Relaxed structures: amorphous SiO2/HfO2 with an oxide layer of 50% V and 50% Yb

Each slab has the added oxide between SiO2 below and HfO2 above. Learned potentials melted, quenched and relaxed it. DFT then relaxed only its middle, for up to 12 steps.

A slab (Hf24O112Si24V4Yb4), relaxed in r2SCAN:
168
Lattice="10.5 0 0 0 10.5 0 0 0 29" pbc="T T F"
O 4.976 3.59 5.056
O 7.311 4.863 5.108
O 5.118 6.359 5.117
O 6.064 8.851 5.169
O 5.819 0.955 5.258
O 8.28 0.032 5.389
O 0.345 1.408 5.435
O 8.697 2.614 5.362
O 3.318 1.573 5.535
Si 5.746 4.946 5.573
Si 4.845 2.131 5.808
Si 5.002 7.804 5.846
O 3.46 8.271 5.772
Si 6.719 10.214 5.793
Si 9.296 1.217 5.939
Si 8.514 4.124 5.92
O 9.864 5.05 5.866
Si 1.825 1.175 6.113
O 1.703 10.051 6.118
O 1.164 7.209 6.324
Si 2.095 8.552 6.598
Si 0.31 5.913 6.897
O 5.679 4.941 7.205
O 5.481 2.404 7.318
O 1.847 2.175 7.401
O 7.958 3.794 7.417
O 5.318 7.782 7.446
O 6.62 9.999 7.431
O 9.252 0.925 7.568
O 1.253 4.799 7.63
Si 6.4 3.652 7.889
O 9.771 6.56 7.923
O 2.117 8.838 8.197
Si 1.799 3.466 8.379
Si 5.643 9.071 8.38
O 8.858 8.914 8.597
O 4.357 10.012 8.697
Si 8.941 0.022 8.879
O 3.187 4.018 9.095
Si 8.927 7.304 9.09
Si 2.888 9.732 9.322
O 7.643 6.263 9.38
O 6.604 3.68 9.469
O 0.857 2.904 9.582
O 10.299 0.339 9.81
O 2.306 0.672 9.837
O 6.151 8.513 9.806
O 7.852 0.573 9.903
Si 0.925 1.42 10.262
Si 6.836 5.107 10.262
Si 3.734 4.81 10.421
O 5.225 5.449 10.392
O 9.637 7.424 10.541
O 2.917 8.814 10.619
O 2.863 6.136 10.783
Si 6.106 8.447 11.431
O 3.504 3.719 11.641
Si 3.168 7.543 11.551
Yb 8.872 0.821 11.699
O 7.503 4.741 11.67
O 0.465 1.761 11.804
O 6.175 9.998 11.9
O 4.748 7.716 11.996
O 7.413 7.652 11.985
Si 9.055 7.911 11.991
O 9.271 9.457 12.303
O 4.764 1.577 12.637
O 2.109 7.644 12.757
Si 6.045 0.661 13.002
O 7.307 1.686 12.954
Si 4.094 3.002 12.975
O 9.897 7.01 13.052
Yb 0.863 3.327 13.365
Yb 7.365 3.931 13.552
O 1.305 5.296 13.588
Si 0.944 6.853 13.591
O 5.11 4.052 13.71
O 2.841 2.626 13.941
O 9.366 3.515 14.085
O 5.953 10.297 14.405
O 3.25 10.227 14.669
O 0.943 7.586 15.047
O 4.657 7.701 15.016
O 9.104 0.661 15.245
Yb 4.889 5.558 15.21
O 7.05 5.599 15.177
V 4.63 9.404 15.221
O 0.834 2.416 15.405
Hf 2.572 1.456 15.691
O 4.705 1.939 15.695
O 7.376 2.718 15.734
O 8.164 8.401 15.659
Hf 9.443 2.895 15.994
O 3.008 5.142 16.236
V 8.372 10.034 16.218
O 1.456 10.406 16.503
Hf 8.196 6.492 16.558
V 5.973 2.338 16.717
Hf 0.842 8.42 16.773
O 7.035 0.396 16.918
O 5.453 4.083 16.944
O 9.375 4.714 16.889
O 4.647 9.702 16.899
O 9.93 7.118 17.408
O 2.559 7.571 17.447
O 9.648 9.785 17.5
O 2.487 2.011 17.685
V 2.781 5.878 17.732
O 9.791 1.964 17.847
O 5.215 1.494 18.145
Hf 0.808 0.653 18.29
O 7.403 8.499 18.31
O 7.599 5.839 18.376
O 4.319 5.82 18.492
O 7.176 3.048 18.587
O 1.351 5.302 18.589
Hf 5.935 9.887 18.555
Hf 6 4.671 18.763
O 1.128 9.093 18.788
Hf 9.867 5.499 18.896
O 4.691 8.365 19.263
Hf 3.7 1.968 19.375
Hf 8.928 9.057 19.402
Hf 8.567 2.008 19.502
O 7.491 0.221 19.591
Hf 2.987 9.212 19.634
O 2.2 0.611 19.737
O 9.966 0.373 19.939
O 9.696 3.762 19.925
O 4.564 0.2 20.006
O 4.726 3.619 19.959
O 9.759 7.253 19.974
O 3.369 2.04 21.602
O 8.62 2.035 21.601
O 3.371 5.532 21.597
O 8.619 5.537 21.597
O 3.369 9.049 21.594
O 8.617 9.048 21.593
O 0.644 2.038 21.8
O 5.895 2.034 21.791
O 0.641 5.535 21.794
O 5.893 5.531 21.797
O 0.642 9.039 21.79
O 5.891 9.034 21.794
Hf 4.776 0.285 22.083
Hf 10.026 0.288 22.085
Hf 4.776 3.781 22.088
Hf 10.028 3.784 22.088
Hf 4.782 7.283 22.084
Hf 10.029 7.288 22.081
Hf 2.112 2.036 23.188
Hf 7.359 2.032 23.183
Hf 2.114 5.535 23.179
Hf 7.364 5.532 23.182
Hf 2.113 9.039 23.178
Hf 7.364 9.036 23.179
O 3.406 7.288 23.549
O 8.656 7.289 23.55
O 0.96 0.285 23.612
O 3.402 0.288 23.556
O 6.209 0.285 23.608
O 8.651 0.284 23.558
O 0.963 3.789 23.614
O 3.404 3.786 23.56
O 6.212 3.78 23.613
O 8.652 3.787 23.556
O 0.967 7.287 23.602
O 6.217 7.283 23.609

A slab (Hf24O112Si24V4Yb4), relaxed in r2SCAN:
168
Lattice="10.5 0 0 0 10.5 0 0 0 31" pbc="T T F"
O 4.485 0.013 5.493
O 4.401 7.62 5.556
O 4.502 2.638 6.04
O 2.312 8.982 6.133
Si 3.951 9.093 6.092
O 3.802 5.15 6.235
Si 5.057 1.201 6.49
O 6.688 1.162 6.655
Si 4.222 6.594 6.836
O 2.048 3.235 6.867
Si 3.596 3.694 6.884
O 0.42 6.954 7.27
Si 1.615 8.083 7.342
O 8.996 0.065 7.542
O 10.227 4.294 7.493
O 5.656 6.439 7.579
O 4.698 9.013 7.556
O 8.428 6.353 7.768
O 2.917 7.122 7.751
Si 7.608 0.792 7.971
O 4.47 0.941 8.007
Si 0.862 3.185 7.968
Si 9.959 5.845 8.009
O 0.916 9.347 8.143
O 0.477 1.61 8.15
Si 10.395 0.1 8.404
O 4.059 3.789 8.431
Si 6.963 6.134 8.471
Si 5.059 10.08 8.703
O 8.03 2.126 8.842
O 6.933 4.547 8.761
O 6.671 10.283 8.87
O 1.39 3.783 9.394
Si 7.16 3.206 9.625
O 10.135 5.711 9.632
O 6.893 7.024 9.769
O 5.741 2.477 9.873
Si 4.245 3.111 9.856
O 10.104 0.011 9.997
O 3.178 1.939 10.178
O 4.412 10.169 10.238
Si 0.807 4.896 10.448
O 1.898 6.063 10.73
O 8.575 8.66 10.926
O 7.916 3.3 11.048
Si 3.638 0.778 11.214
O 4.31 4.084 11.178
Si 7.459 7.542 11.164
O 0.743 8.438 11.195
Si 9.964 9.445 11.2
O 3.445 7.968 11.491
Si 1.937 7.418 11.601
O 0.398 4.23 11.867
O 6.117 7.982 11.905
O 8.183 6.371 12.036
O 2.433 0.257 12.124
O 4.501 1.722 12.36
Si 7.606 2.492 12.427
O 7.209 0.897 12.559
Si 4.725 3.394 12.608
Si 4.67 8.068 12.58
O 9.747 10.242 12.609
O 6.33 3.341 13.016
O 8.997 2.418 13.243
O 1.648 7.008 13.169
O 4.626 9.464 13.362
Hf 0.137 3.433 13.646
Si 8.214 6.339 13.641
Si 2.055 0.443 13.762
O 1.207 1.849 13.814
O 4.062 4.109 13.845
O 4.268 7.079 13.788
V 8.54 0.194 13.858
O 8.832 4.887 14.143
Yb 5.383 0.711 14.226
O 9.491 7.312 14.185
O 1.506 9.509 14.234
O 7.803 9.285 14.257
O 6.847 6.547 14.364
V 0.67 6.688 14.548
O 3.327 0.571 14.765
O 0.871 5.016 14.793
O 7.339 1.31 15.014
Yb 5.082 5.549 15.035
Yb 3.315 8.692 15.123
O 9.607 0.256 15.393
O 5.024 2.187 15.836
Si 8.725 4.718 15.805
O 9.497 3.274 15.896
O 1.081 7.569 15.898
Yb 9.216 8.521 16.195
O 7.161 4.651 16.281
O 3.778 6.787 16.292
O 5.159 9.524 16.263
Hf 8.528 1.569 16.53
O 9.187 6.094 16.588
O 7.235 7.675 16.99
O 7.729 10.118 17.004
O 4.723 4.438 17.218
V 5.184 2.776 17.342
V 6.386 9.161 17.378
O 6.903 2.423 17.769
Hf 7.44 5.787 18.015
Hf 3.595 6.038 18.063
O 1.894 5 18.283
O 10.077 8.945 18.261
O 9.055 1.323 18.524
O 4.128 1.993 18.464
O 9.035 4.324 18.467
O 5.585 6.522 18.627
O 1.045 2.125 18.765
O 3.132 7.723 18.925
O 2.143 10.39 19.023
O 6.071 9.619 19.061
Hf 0.47 4.062 19.195
Hf 0.11 0.254 19.304
O 8.038 6.999 19.497
Hf 7.954 2.91 19.552
Hf 9.853 7.577 19.8
Hf 2.764 1.674 19.858
O 6.87 4.634 19.876
Hf 2.777 8.92 20.338
O 0.114 5.805 20.432
O 9.611 2.922 20.649
Hf 5.934 6.302 20.618
O 6.761 1.732 20.707
O 4.17 5.423 20.7
O 0.835 8.701 20.741
O 9.043 9.999 20.685
Hf 7.05 10.163 20.728
O 1.722 3.463 20.802
O 1.04 0.818 21.134
O 3.598 0.124 21.235
O 4.125 2.59 21.269
O 6.633 8.332 21.476
O 9.295 7.59 21.769
O 3.501 7.891 21.907
Hf 3.187 4.304 22.025
Hf 0.345 2.433 22.21
Hf 5.666 2.327 22.51
Hf 10.322 9.387 22.519
Hf 10.475 5.949 22.552
O 6.416 6.041 22.588
O 6.507 0.32 22.666
O 1.962 5.69 22.811
Hf 2.866 0.599 23.046
O 10.056 4.024 23.093
Hf 7.728 7.642 23.128
O 10.014 0.856 23.189
O 2.114 2.527 23.219
O 4.748 4.151 23.32
O 1.58 9.654 23.35
O 7.536 2.731 23.384
O 0.494 7.565 23.598
Hf 2.585 7.723 23.602
O 8.67 9.322 23.745
O 8.792 6.064 23.834
O 4.582 1.342 23.87
Hf 8.304 0.98 24.304
Hf 5.389 5.864 24.343
O 3.702 9.456 24.302
Hf 5.622 9.907 24.284
Hf 8.428 4.107 24.519
O 6.187 7.935 24.454
O 3.635 6.596 24.846
O 6.774 4.866 25.318
O 9.027 2.451 25.423
O 6.862 0.288 25.474

A slab (Hf24O112Si24V4Yb4), relaxed in r2SCAN:
168
Lattice="10.5 0 0 0 10.5 0 0 0 30" pbc="T T F"
O 0.985 2.749 5.439
O 1.237 5.369 5.565
O 4.037 5.784 5.637
O 2.121 0.061 5.813
O 10.129 0.573 5.814
O 2.299 7.861 5.79
O 9.185 4.072 6.021
Si 1.067 1.28 6.148
Si 0.334 4.105 6.136
O 6.572 4.59 6.124
Si 2.515 6.272 6.113
O 8.583 8.67 6.118
O 7.373 2.01 6.201
O 6.233 7.219 6.184
Si 5.492 5.781 6.45
Si 7.741 3.559 6.652
Si 1.964 9.177 6.688
Si 9.562 9.841 6.726
O 6.373 9.893 6.658
Si 7.108 8.425 6.817
Si 7.122 0.737 7.216
O 0.416 9.106 7.238
O 8.574 0.166 7.743
O 1.441 1.63 7.717
O 0.587 4.054 7.737
O 2.531 6.176 7.731
O 5.068 5.57 8.011
O 2.905 9.26 8.014
O 7.752 3.458 8.308
O 3.155 3.699 8.281
O 7.347 8.009 8.376
O 6.284 1.317 8.472
Si 1.657 3.068 8.453
Si 3.575 5.255 8.565
Si 6.898 2.536 9.358
Si 2.815 9.626 9.552
O 3.05 0.716 9.841
O 1.424 2.684 10.018
Si 7.636 8.229 9.967
O 1.255 9.606 9.975
O 10.13 0.907 10.062
O 3.441 5.668 10.125
O 5.818 3.416 10.174
O 8.514 6.942 10.414
V 1.336 0.903 10.486
O 7.83 1.826 10.462
O 3.769 8.752 10.503
O 8.271 9.638 10.511
O 6.235 8.073 10.767
Si 8.794 0.629 10.912
O 5.473 0.092 11.433
Si 5.091 9.012 11.39
O 9.644 4.903 11.603
Si 5.919 3.928 11.737
O 7.016 5.128 11.747
Si 3.208 5.392 11.707
Si 8.4 5.936 11.677
O 1.796 4.676 11.892
O 1.392 0.377 12.164
O 4.475 4.503 12.199
O 9.118 0.92 12.492
Si 0.372 4.582 12.619
O 3.081 6.736 12.601
O 6.39 2.673 12.657
O 4.897 8.497 12.944
V 5.868 0.962 12.975
O 0.266 3.008 13.03
O 8.513 6.87 13.019
O 0.072 8.532 13.218
Si 1.083 9.79 13.384
Si 9.983 1.697 13.646
O 0.263 5.798 13.745
Si 3.517 7.862 13.666
O 4.453 1.114 13.836
O 2.469 9.106 13.809
O 6.853 10.393 13.801
Si 9.871 7.192 13.893
O 0.402 0.437 14.354
O 9.375 2.245 15.022
Yb 6.171 8.424 14.998
O 4.051 7.382 15.078
O 9.406 7.463 15.392
O 6.24 6.351 15.639
O 6.515 2.131 15.941
Yb 4.399 1.402 16.022
O 5.224 9.91 16.073
O 2.375 1.656 16.157
O 0.687 3.949 16.439
Hf 0.537 1.656 16.583
Yb 8.049 6.054 16.598
V 8.008 2.264 16.671
O 8.457 3.907 16.68
O 2.422 6.07 16.652
Hf 4.55 6.088 16.809
O 7.419 8.433 16.827
O 8.987 0.803 16.939
O 4.766 4.088 16.888
V 0.974 5.392 17.212
Yb 9.405 9.053 17.415
O 0.72 10.29 17.404
O 10.097 6.591 17.785
O 4.819 7.906 17.87
Hf 5.964 9.582 17.919
O 5.056 1.059 18.104
O 6.836 5.508 18.235
O 7.444 2.36 18.516
Hf 5.663 3.337 18.474
O 0.557 2.075 18.555
O 1.183 4.968 18.863
O 3.898 5.883 18.879
O 7.773 9.982 18.935
O 3.868 2.919 19.325
Hf 0.973 0.01 19.399
O 0.013 8.743 19.357
O 2.757 9.715 19.363
Hf 4.044 7.867 19.748
Hf 0.198 6.754 19.831
O 5.179 9.609 19.813
Hf 3.976 0.857 19.95
O 9.298 4.615 19.989
Hf 7.57 1.005 20.077
Hf 0.324 3.317 20.119
Hf 7.411 5.618 20.125
O 5.83 4.289 20.283
Hf 3.696 4.623 20.394
O 2.053 1.414 20.54
O 2.17 7.13 20.515
O 5.753 1.662 20.612
O 9.328 1.757 20.57
O 5.675 6.999 20.592
O 8.889 7.064 20.565
O 1.962 4.039 20.961
O 0.398 0.448 22.179
O 3.888 0.445 22.186
O 7.397 0.448 22.184
O 0.392 5.701 22.19
O 3.885 5.697 22.188
O 7.395 5.701 22.184
O 0.391 2.975 22.378
O 3.89 2.969 22.386
O 7.393 2.972 22.376
O 0.403 8.223 22.382
O 3.9 8.222 22.383
O 7.4 8.225 22.374
Hf 2.139 1.855 22.669
Hf 5.643 1.857 22.671
Hf 9.145 1.857 22.665
Hf 2.149 7.105 22.676
Hf 5.649 7.108 22.669
Hf 9.149 7.108 22.67
Hf 0.392 4.441 23.771
Hf 3.891 4.44 23.771
Hf 7.394 4.442 23.765
Hf 0.402 9.693 23.767
Hf 3.901 9.69 23.771
Hf 7.402 9.69 23.766
O 2.144 0.479 24.14
O 5.646 0.481 24.139
O 9.153 0.481 24.135
O 2.143 5.73 24.148
O 5.642 5.732 24.137
O 9.14 5.733 24.143
O 2.137 3.288 24.198
O 5.645 3.292 24.196
O 9.141 3.291 24.194
O 2.154 8.537 24.203
O 5.655 8.54 24.198
O 9.149 8.541 24.196

A slab (Hf24O112Si24V4Yb4), relaxed in r2SCAN:
168
Lattice="10.5 0 0 0 10.5 0 0 0 30" pbc="T T F"
O 5.09 1.649 5.501
O 2.459 2.173 5.517
O 3.092 10.142 5.484
O 7.808 2.2 5.766
O 2.63 7.328 5.791
Si 3.602 1.123 5.987
O 6.095 4.151 6.028
O 10.441 2.784 6.081
O 9.418 0.23 6.245
Si 6.279 2.517 6.218
O 2.141 4.635 6.175
O 0.182 6.115 6.237
Si 3.26 8.761 6.334
Si 1.507 3.139 6.413
Si 9.194 1.832 6.543
Si 1.749 6.162 6.567
O 4.846 8.746 6.558
O 8.343 5.433 6.674
O 9.32 8.074 6.801
Si 6.777 5.261 7.018
O 6.265 6.781 6.973
O 7.219 9.412 7.096
Si 9.443 6.507 7.173
Si 8.832 9.543 7.197
Si 6.088 8.315 7.464
O 3.617 1.126 7.617
O 6.202 2.205 7.817
O 2.619 8.9 7.812
O 1.699 2.822 8.008
O 8.988 1.961 8.168
O 1.749 6.509 8.174
O 6.53 4.688 8.518
Si 3.077 2.262 8.645
O 4.138 3.494 8.745
O 9.324 9.931 8.696
O 9.465 6.393 8.804
Si 5.746 3.326 8.895
Si 2.61 7.685 8.886
O 5.972 8.357 9.096
O 3.969 6.852 9.2
O 10.353 3.935 9.452
Si 9.639 2.451 9.633
Si 10.063 5.459 9.973
O 2.753 1.667 10.094
O 10.375 1.106 10.2
Si 5.148 7.455 10.155
O 2.076 8.351 10.244
Si 9.477 10.209 10.246
O 5.923 2.837 10.424
O 0.748 6.298 10.671
O 5.885 6.207 10.845
O 8.057 10.425 10.93
O 8.72 2.797 10.983
O 10.169 8.916 10.952
O 9.024 5.391 11.202
Si 0.842 7.848 11.155
O 4.679 8.367 11.394
Si 2.838 1.375 11.669
O 3.077 10.297 11.919
Si 5.598 3.001 12.019
Si 8.595 4.063 11.991
O 7.007 4.32 12.143
O 4.194 2.077 12.259
Si 5.947 5.578 12.33
O 1.564 1.892 12.517
O 4.817 4.388 12.608
Si 4.177 9.325 12.587
Yb 7.409 0.194 12.796
O 1.066 7.783 12.761
O 6.497 2.082 13.039
O 3.122 5.96 13.247
O 5.422 10.097 13.265
O 9.176 4.03 13.492
O 6.257 6.578 13.491
O 3.498 8.532 13.845
V 2.304 7.238 13.872
O 9.067 10.104 13.908
Si 1.695 1.996 14.175
Yb 4.796 1.446 14.442
O 2.199 3.498 14.499
O 2.837 0.968 14.624
O 0.264 1.61 14.862
Hf 3.66 4.695 15.044
V 9.941 0.08 15.279
V 8.894 4.284 15.28
O 1.748 6.527 15.315
O 5.082 3.383 15.493
Yb 6.432 7.105 15.518
O 4.505 6.383 15.845
O 7.017 9.104 15.768
O 0.44 9.365 15.764
O 8.03 2.993 15.897
O 8.028 5.689 15.892
O 10.375 4.412 16.037
O 5.942 0.972 16.137
O 8.86 0.072 16.68
O 3.062 4.633 16.978
V 6.94 10.324 16.987
Hf 1.096 5.781 17.134
Hf 6.294 2.808 17.222
O 9.963 6.844 17.425
O 6.222 6.943 17.749
Hf 4.255 6.367 17.945
Yb 9.936 9.008 17.911
O 2.386 7.056 17.995
O 7.379 1.391 18.207
O 6.923 4.43 18.241
O 6.044 9.617 18.19
O 1.928 1.598 18.266
Hf 8.186 6.182 18.27
O 4.824 2.662 18.483
O 1.163 4.413 18.554
Hf 2.891 3.226 18.694
O 1.245 9.271 18.733
O 8.203 8.089 18.886
O 9.702 0.075 19.411
O 4.243 4.981 19.386
O 4.384 7.868 19.449
O 9.226 5.297 19.632
Hf 1.029 0.828 19.846
Hf 6.389 8.297 19.842
Hf 2.388 8.126 19.893
Hf 8.208 1.218 20.043
Hf 6.034 4.477 20.119
O 9.914 2.455 20.152
Hf 0.206 4.269 20.283
O 6.851 6.304 20.362
O 2.038 2.896 20.518
O 7.178 2.912 20.608
O 1.786 6.392 20.605
O 7.223 9.975 20.59
O 2.317 10.021 20.693
O 0.684 1.138 22.21
O 5.934 1.133 22.222
O 0.68 4.634 22.21
O 5.93 4.628 22.224
O 0.682 8.135 22.212
O 5.931 8.124 22.223
O 3.214 1.133 22.406
O 8.462 1.131 22.415
O 3.209 4.637 22.408
O 8.456 4.628 22.424
O 3.211 8.135 22.408
O 8.46 8.13 22.419
Hf 2.096 2.884 22.689
Hf 7.345 2.878 22.71
Hf 2.095 6.385 22.692
Hf 7.345 6.379 22.71
Hf 2.096 9.885 22.692
Hf 7.348 9.88 22.706
Hf 4.68 1.131 23.802
Hf 9.937 1.132 23.801
Hf 4.678 4.632 23.804
Hf 9.937 4.629 23.802
Hf 4.678 8.131 23.804
Hf 9.935 8.131 23.802
O 0.732 2.884 24.168
O 3.533 2.884 24.219
O 5.975 2.878 24.183
O 8.79 2.878 24.235
O 0.731 6.382 24.168
O 3.533 6.385 24.223
O 5.976 6.377 24.183
O 8.791 6.382 24.232
O 0.731 9.887 24.167
O 3.532 9.883 24.226
O 5.975 9.881 24.173
O 8.789 9.883 24.232

A slab (Hf24O112Si24V4Yb4), relaxed in r2SCAN:
168
Lattice="10.5 0 0 0 10.5 0 0 0 30" pbc="T T F"
O 4.387 8.602 5.423
O 2.157 7.042 5.563
O 7.006 9.18 5.588
O 1.742 9.541 5.641
O 4.971 0.527 5.833
O 9.665 8.575 5.851
Si 2.89 8.423 5.999
Si 5.517 9.542 6.14
O 10.315 5.756 6.243
O 5.868 2.868 6.278
O 2.182 4.626 6.303
O 7.888 6.806 6.347
O 10.125 0.453 6.371
O 8.047 4.34 6.447
Si 8.16 8.385 6.422
Si 1.388 6 6.54
Si 0.329 9.527 6.461
O 3.144 2.26 6.586
Si 4.702 1.822 6.745
O 0.4 2.81 6.761
Si 8.85 5.644 6.912
Si 1.938 3.24 7.066
Si 7.188 3.207 7.169
Si 9.874 1.693 7.343
O 8.286 2.009 7.325
O 3.113 8.473 7.616
O 5.635 9.435 7.753
O 8.072 8.752 8.016
O 0.643 9.047 7.999
O 1.496 6.551 8.072
O 4.987 1.571 8.337
O 8.966 5.626 8.535
Si 1.843 8.073 8.54
O 6.578 3.609 8.639
O 1.97 3.516 8.651
O 10.328 1.296 8.828
Si 6.776 9.222 8.88
O 7.331 0.135 9.438
Si 5.465 2.657 9.462
O 4.016 2.991 10.123
Si 9.239 5.84 10.115
O 2.281 8.19 10.089
O 6.151 8.374 10.085
Si 2.392 3.18 10.175
Si 10.386 1.227 10.424
O 6.334 2.182 10.734
O 0.254 5.771 10.715
O 8.686 7.29 10.651
Si 7.337 0.929 10.837
O 1.238 2.129 10.761
O 8.438 4.652 10.91
O 0.161 10.211 10.905
O 8.865 1.5 11.051
O 2.352 4.396 11.207
Si 5.916 8.861 11.623
Si 2.73 8.149 11.662
O 6.514 10.382 11.823
Si 1.33 5.402 11.899
O 4.327 8.521 11.883
O 2.243 6.707 12.269
Si 8.541 7.595 12.255
Si 8.167 4.754 12.502
O 6.991 8.033 12.544
O 1.83 9.179 12.53
Si 0.308 9.774 12.462
O 6.559 4.877 12.745
O 9.752 8.534 12.782
O 8.764 6.189 13.03
O 0.672 4.71 13.217
O 8.835 3.615 13.419
O 10.457 0.449 13.468
Si 10.217 3.861 14.269
V 5.94 5.298 14.336
O 5.214 6.864 14.418
O 4.869 3.973 14.607
O 4.524 9.713 14.7
O 0.313 2.479 14.841
O 1.513 9.913 15.047
V 5.487 8.502 15.293
V 0.371 0.712 15.357
Yb 0.777 7.851 15.405
O 7.145 5.314 15.477
O 9.931 4.693 15.658
O 1.737 6.085 15.661
O 7.031 9.068 15.679
O 2.546 3.466 16.022
V 4.212 3.275 16.136
O 9.326 7.566 16.094
O 9.517 10.478 16.072
O 4.506 1.647 16.489
Yb 3.11 10.025 16.526
O 4.68 8.227 16.772
O 1.299 1.077 16.926
Hf 1.248 4.73 16.93
Hf 8.634 5.746 17.007
O 1.809 8.36 17.152
Hf 8.483 9.02 17.243
O 4.861 4.197 17.405
O 7.513 7.239 17.879
Yb 4.496 6.484 18.03
O 10.393 6.022 18.062
O 7.83 4.486 18.259
O 2.611 5.506 18.281
O 0.164 3.62 18.415
O 3.71 10.496 18.419
O 10.056 8.679 18.61
O 7.135 9.621 18.682
Yb 4.673 1.894 18.831
O 2.808 2.879 18.782
Hf 0.997 1.833 18.853
Hf 1.354 7.366 18.908
O 3.346 7.78 19.227
O 9.733 0.964 19.352
O 6.727 2.016 19.485
O 5.783 5.962 19.605
Hf 7.104 7.488 19.877
Hf 6.865 4.099 19.97
O 1.664 0.36 20.059
Hf 2.83 4.368 20.144
Hf 10.026 4.754 20.109
Hf 3.415 9.609 20.154
Hf 10.295 9.843 20.238
O 1.275 5.798 20.343
O 8.445 6.066 20.338
Hf 6.742 0.138 20.353
O 4.846 0.59 20.538
O 4.8 3.582 20.488
O 1.394 8.508 20.634
O 5.415 8.618 20.624
O 1.279 3.244 20.712
O 8.598 3.426 20.75
O 8.394 8.947 20.766
O 3.232 4.593 22.322
O 6.734 4.589 22.321
O 10.232 4.592 22.32
O 3.239 9.838 22.317
O 6.733 9.841 22.319
O 10.24 9.843 22.316
O 3.235 2.064 22.507
O 6.73 2.064 22.512
O 10.232 2.067 22.514
O 3.233 7.313 22.517
O 6.737 7.311 22.509
O 10.229 7.315 22.515
Hf 1.484 3.182 22.8
Hf 4.982 3.184 22.802
Hf 8.481 3.181 22.802
Hf 1.482 8.429 22.8
Hf 4.986 8.43 22.801
Hf 8.482 8.431 22.8
Hf 3.235 0.594 23.898
Hf 6.732 0.596 23.903
Hf 10.234 0.594 23.9
Hf 3.23 5.843 23.907
Hf 6.733 5.845 23.904
Hf 10.228 5.844 23.905
O 1.487 1.74 24.324
O 4.981 1.745 24.33
O 8.481 1.744 24.329
O 1.48 4.548 24.276
O 4.98 4.551 24.277
O 8.48 4.551 24.276
O 1.476 6.99 24.33
O 4.986 6.993 24.328
O 8.479 6.996 24.335
O 1.487 9.798 24.271
O 4.986 9.801 24.273
O 8.487 9.804 24.268
